Relaxed crystal structures

MgCd2PI3 (Pm), relaxed in r2SCAN+rVV10:
{"group": "Pm", "cell": {"a": 7.218, "b": 4.421, "c": 7.712, "beta": 90.26}, "sites": [["Mg", "1a", 0, 0, 0], ["Cd", "1a", 0.4728, 0, 0.7382], ["Cd", "1b", 0.4366, 0.5, 0.1442], ["P", "1a", 0.3404, 0, 0.032], ["I", "1a", 0.8585, 0, 0.6706], ["I", "1b", 0.3429, 0.5, 0.5224], ["I", "1b", 0.8562, 0.5, 0.1879]]}

Cd5P2I4 (P31m), relaxed in r2SCAN+rVV10:
{"group": "P31m", "cell": {"a": 7.696, "c": 7.335}, "sites": [["P", "2b", "1/3", "2/3", 0], ["I", "1a", 0, 0, 1.011], ["Cd", "2b", "1/3", "2/3", 0.3362], ["I", "3c", 0.3231, 0, 0.5131], ["Cd", "3c", 0.3805, 0, 0.9241]]}

Cd5P2I4 (C222), relaxed in r2SCAN+rVV10:
{"group": "C222", "cell": {"a": 6.252, "b": 18.855, "c": 6.266}, "sites": [["Cd", "2a", 0, 0, 0], ["Cd", "4g", 0, 0.3095, 0], ["Cd", "4h", 0, 0.1896, 0.5], ["P", "4k", 0.25, 0.25, 0.2507], ["I", "8l", 0.2673, 0.0803, 0.7333]]}

CdI (R-3m), relaxed in r2SCAN+rVV10:
{"group": "R-3m", "cell": {"a": 4.256, "c": 28.293}, "sites": [["Cd", "6c", 0, 0, 0.0469], ["I", "6c", 0, 0, 0.2279]]}

CdI (R-3m), relaxed in HSEsol:
{"group": "R-3m", "cell": {"a": 4.258, "c": 28.567}, "sites": [["Cd", "6c", 0, 0, 0.0464], ["I", "6c", 0, 0, 0.2304]]}

Cd3PI2 (P-3m1), relaxed in r2SCAN+rVV10:
{"group": "P-3m1", "cell": {"a": 4.345, "c": 24.514}, "sites": [["Cd", "2c", 0, 0, 0.0542], ["I", "2d", "1/3", "2/3", 0.1195], ["Cd", "2d", "1/3", "2/3", 0.2591], ["P", "2d", "2/3", "1/3", 0.2647], ["Cd", "2d", "2/3", "1/3", 0.3646], ["I", "2d", "1/3", "2/3", 0.43]]}

CdI (Pnnm), relaxed in r2SCAN+rVV10:
{"group": "Pnnm", "cell": {"a": 5.23, "b": 12.013, "c": 4.413}, "sites": [["Cd", "4g", 0.1025, 0.1016, 0], ["I", "4g", -0.0212, 0.3414, 0]]}

CdI (R3m), relaxed in r2SCAN+rVV10:
{"group": "R3m", "cell": {"a": 4.254, "c": 28.293}, "sites": [["Cd", "3a", 0, 0, 0.047], ["Cd", "3a", 0, 0, 0.9532], ["I", "3a", 0, 0, 0.228], ["I", "3a", 0, 0, 0.4389]]}

Cd5P2I4 (Pm), relaxed in r2SCAN+rVV10:
{"group": "Pm", "cell": {"a": 7.807, "b": 4.409, "c": 10.857, "beta": 91.61}, "sites": [["P", "1a", 0, 0, 0.014], ["P", "1b", 0.1694, 0.5, 0.3349], ["I", "1a", 0.3384, 0, 0.6773], ["I", "1b", 0.4665, 0.5, 0.9992], ["I", "1a", 0.6479, 0, 0.3355], ["I", "1b", 0.8098, 0.5, 0.6751], ["Cd", "1b", 0.0901, 0.5, 0.1086], ["Cd", "1a", 0.2552, 0, 0.4188], ["Cd", "1a", 0.6915, 0, 0.0473], ["Cd", "1b", 0.8795, 0.5, 0.4154], ["Cd", "1a", 0.0209, 0, 0.7883]]}

CdI (P-3m1), relaxed in r2SCAN+rVV10:
{"group": "P-3m1", "cell": {"a": 4.26, "c": 9.432}, "sites": [["Cd", "2c", 0, 0, 0.1408], ["I", "2d", "1/3", "2/3", 0.3162]]}

Cd5P2I4 (Cm), relaxed in r2SCAN+rVV10:
{"group": "Cm", "cell": {"a": 7.7, "b": 13.344, "c": 7.753, "beta": 109.55}, "sites": [["P", "4b", 0, 0.3338, 0], ["I", "2a", 0.0059, 0, 0.012], ["Cd", "4b", 0.1125, 0.3323, 0.3375], ["I", "2a", 0.4963, 0, 0.5118], ["I", "4b", 0.011, 0.1605, 0.5122], ["Cd", "2a", 0.6, 0, 0.9281], ["Cd", "4b", 0.1648, 0.1905, 0.9258]]}
